Relaxed structures from a DFT study of In on Si's site next to N on Si's site in Si (Fd-3m)

They can include metastable forms, forms that only their symmetry keeps from distorting, and reference structures, such as a clean host or a free molecule. Many lattices were held, and may come from another functional. Learned potentials proposed many of the starting structures, and made any amorphous part.

A supercell with the defect (1 In, 1 N and 214 Si atoms), relaxed in r2SCAN:
216
Lattice="16.3327 0 0 0 0 16.3327 0 -16.3327 0" pbc="T T T"
Si 0.681 -15.654 0.681
Si 6.129 -15.655 0.692
Si 11.567 -15.654 0.683
Si 3.4 -12.933 0.683
Si 8.846 -12.93 0.681
Si 14.293 -12.929 0.683
Si 0.682 -10.196 0.692
Si 6.124 -10.209 0.679
Si 11.569 -10.208 0.681
Si 3.401 -7.485 0.674
Si 8.848 -7.486 0.679
Si 14.293 -7.49 0.692
Si 0.682 -4.764 0.679
Si 6.123 -4.763 0.674
Si 11.572 -4.761 0.683
Si 3.402 -2.043 0.679
Si 8.836 -2.044 0.692
Si 14.293 -2.042 0.68
Si 4.759 -14.295 2.049
Si 10.205 -14.291 2.042
Si 15.654 -14.293 2.044
Si 7.485 -11.57 2.042
Si 12.931 -11.566 2.042
Si 4.762 -8.849 2.038
Si 10.209 -8.845 2.042
Si 2.043 -6.125 2.038
Si 7.489 -6.123 2.038
Si 12.935 -6.118 2.05
Si 4.765 -3.403 2.038
Si 15.655 -3.402 2.042
Si 2.041 -0.683 2.042
Si 12.933 -0.682 2.043
Si 2.039 -11.587 2.058
Si 15.657 -8.829 2.059
Si 10.227 -3.399 2.058
Si 7.47 -0.685 2.058
Si 3.394 -15.66 3.415
Si 8.835 -15.655 3.398
Si 14.289 -15.65 3.402
Si 0.68 -12.965 3.437
Si 6.122 -12.932 3.405
Si 11.567 -12.928 3.402
Si 3.401 -10.215 3.404
Si 8.848 -10.209 3.403
Si 14.294 -10.197 3.399
Si 0.684 -7.462 3.427
Si 6.129 -7.49 3.398
Si 11.571 -7.483 3.406
Si 3.413 -4.774 3.391
Si 8.853 -4.763 3.404
Si 14.299 -4.755 3.416
Si 0.684 -2.045 3.406
Si 6.101 -2.046 3.426
Si 11.604 -2.042 3.437
Si 15.654 -11.554 4.748
Si 2.056 -3.416 4.749
Si 10.194 -0.682 4.747
Si 2.031 -14.356 4.827
Si 7.479 -14.295 4.769
Si 12.928 -14.288 4.76
Si 4.756 -11.581 4.771
Si 10.208 -11.568 4.766
Si 2.043 -8.85 4.763
Si 7.489 -8.849 4.765
Si 12.935 -8.838 4.769
Si 4.77 -6.131 4.757
Si 10.22 -6.117 4.771
Si 15.657 -6.09 4.798
Si 7.489 -3.403 4.762
Si 12.996 -3.392 4.827
Si 4.731 -0.685 4.797
Si 15.651 -0.679 4.761
Si 6.112 -15.66 6.133
Si 11.543 -15.656 6.095
Si 3.391 -12.951 6.136
Si 8.844 -12.933 6.127
Si 14.295 -12.906 6.095
Si 0.681 -10.209 6.125
Si 6.123 -10.215 6.126
Si 11.572 -10.205 6.127
Si 3.413 -7.498 6.114
Si 8.853 -7.485 6.126
Si 14.299 -7.474 6.133
Si 6.136 -4.774 6.114
Si 11.589 -4.753 6.136
Si 8.848 -2.043 6.125
Si 0.654 -15.751 6.219
Si 0.71 -4.725 6.163
Si 3.365 -2.071 6.162
Si 14.39 -2.016 6.219
Si 4.7 -14.356 7.496
Si 10.209 -14.293 7.484
Si 15.638 -14.263 7.452
Si 2.037 -11.575 7.49
Si 7.469 -11.587 7.489
Si 12.933 -11.57 7.484
Si 4.765 -8.849 7.484
Si 10.227 -8.83 7.488
Si 15.655 -8.846 7.486
Si 2.056 -6.139 7.471
Si 7.489 -6.125 7.484
Si 12.996 -6.061 7.495
Si 4.778 -3.416 7.471
Si 10.215 -3.398 7.49
Si 7.485 -0.683 7.486
Si 12.901 -0.665 7.451
Si 1.878 -0.951 7.649
Si 15.925 -3.238 7.65
Si 14.236 -15.598 8.734
N 0.869 -2.229 8.658
Si 8.847 -15.654 8.846
Si 6.09 -12.965 8.847
Si 11.565 -12.927 8.849
Si 3.402 -10.209 8.846
Si 8.835 -10.196 8.845
Si 14.292 -10.208 8.846
Si 0.683 -7.482 8.844
Si 6.101 -7.462 8.843
Si 11.603 -7.452 8.847
Si 8.848 -4.764 8.846
Si 3.364 -4.726 8.817
Si 6.121 -2.045 8.844
Si 11.579 -2.039 8.85
Si 3.308 -15.751 8.874
Si 0.677 -12.941 8.85
Si 14.389 -4.671 8.871
Si 1.877 -3.238 9.935
In 15.754 -0.784 10.106
Si 2.075 -14.263 10.222
Si 7.484 -14.293 10.206
Si 12.933 -14.294 10.2
Si 4.779 -11.554 10.206
Si 10.199 -11.56 10.204
Si 15.653 -11.571 10.207
Si 2.041 -8.846 10.205
Si 7.469 -8.829 10.203
Si 12.933 -8.844 10.206
Si 4.73 -6.09 10.203
Si 10.194 -6.14 10.206
Si 15.651 -6.127 10.209
Si 7.485 -3.402 10.205
Si 12.902 -3.437 10.222
Si 4.767 -0.679 10.209
Si 10.21 -0.681 10.206
Si 0.656 -4.671 11.471
Si 3.308 -2.016 11.47
Si 6.126 -15.65 11.571
Si 11.575 -15.656 11.565
Si 0.794 -15.598 11.624
Si 3.432 -12.906 11.565
Si 8.845 -12.929 11.567
Si 14.294 -12.937 11.566
Si 0.681 -10.209 11.568
Si 6.129 -10.197 11.566
Si 11.567 -10.206 11.567
Si 3.394 -7.473 11.561
Si 8.835 -7.49 11.567
Si 14.289 -7.487 11.571
Si 6.111 -4.755 11.561
Si 11.544 -4.794 11.565
Si 14.234 -2.157 11.626
Si 8.847 -2.042 11.567
Si 4.768 -14.288 12.932
Si 10.21 -14.294 12.927
Si 15.66 -14.294 12.927
Si 2.043 -11.57 12.927
Si 7.485 -11.565 12.929
Si 12.933 -11.57 12.927
Si 4.758 -8.838 12.925
Si 10.205 -8.846 12.929
Si 15.654 -8.844 12.927
Si 2.032 -6.061 12.864
Si 7.477 -6.118 12.925
Si 12.928 -6.128 12.932
Si 4.7 -3.392 12.864
Si 10.21 -3.404 12.927
Si 7.484 -0.682 12.927
Si 12.933 -0.687 12.927
Si 15.638 -3.437 12.958
Si 2.077 -0.665 12.958
Si 3.433 -15.656 14.316
Si 8.845 -15.654 14.293
Si 14.294 -15.656 14.285
Si 0.678 -12.927 14.295
Si 6.125 -12.928 14.293
Si 11.569 -12.931 14.29
Si 3.4 -10.205 14.288
Si 8.846 -10.208 14.291
Si 14.293 -10.206 14.293
Si 0.68 -7.452 14.257
Si 6.122 -7.483 14.289
Si 11.567 -7.487 14.293
Si 3.391 -4.753 14.271
Si 8.844 -4.761 14.288
Si 14.295 -4.794 14.316
Si 0.677 -2.039 14.281
Si 6.09 -2.042 14.256
Si 11.565 -2.04 14.295
Si 2.039 -8.83 15.633
Si 4.756 -6.117 15.64
Si 2.037 -3.398 15.645
Si 7.469 -3.399 15.633
Si 15.654 -0.681 15.65
Si 2.043 -14.293 15.651
Si 7.485 -14.291 15.655
Si 12.933 -14.294 15.65
Si 4.761 -11.568 15.652
Si 10.208 -11.569 15.652
Si 15.656 -11.56 15.66
Si 7.485 -8.845 15.651
Si 12.931 -8.846 15.655
Si 10.208 -6.121 15.652
Si 15.654 -6.14 15.666
Si 12.933 -3.404 15.65
Si 4.78 -0.682 15.666
Si 10.2 -0.684 15.66
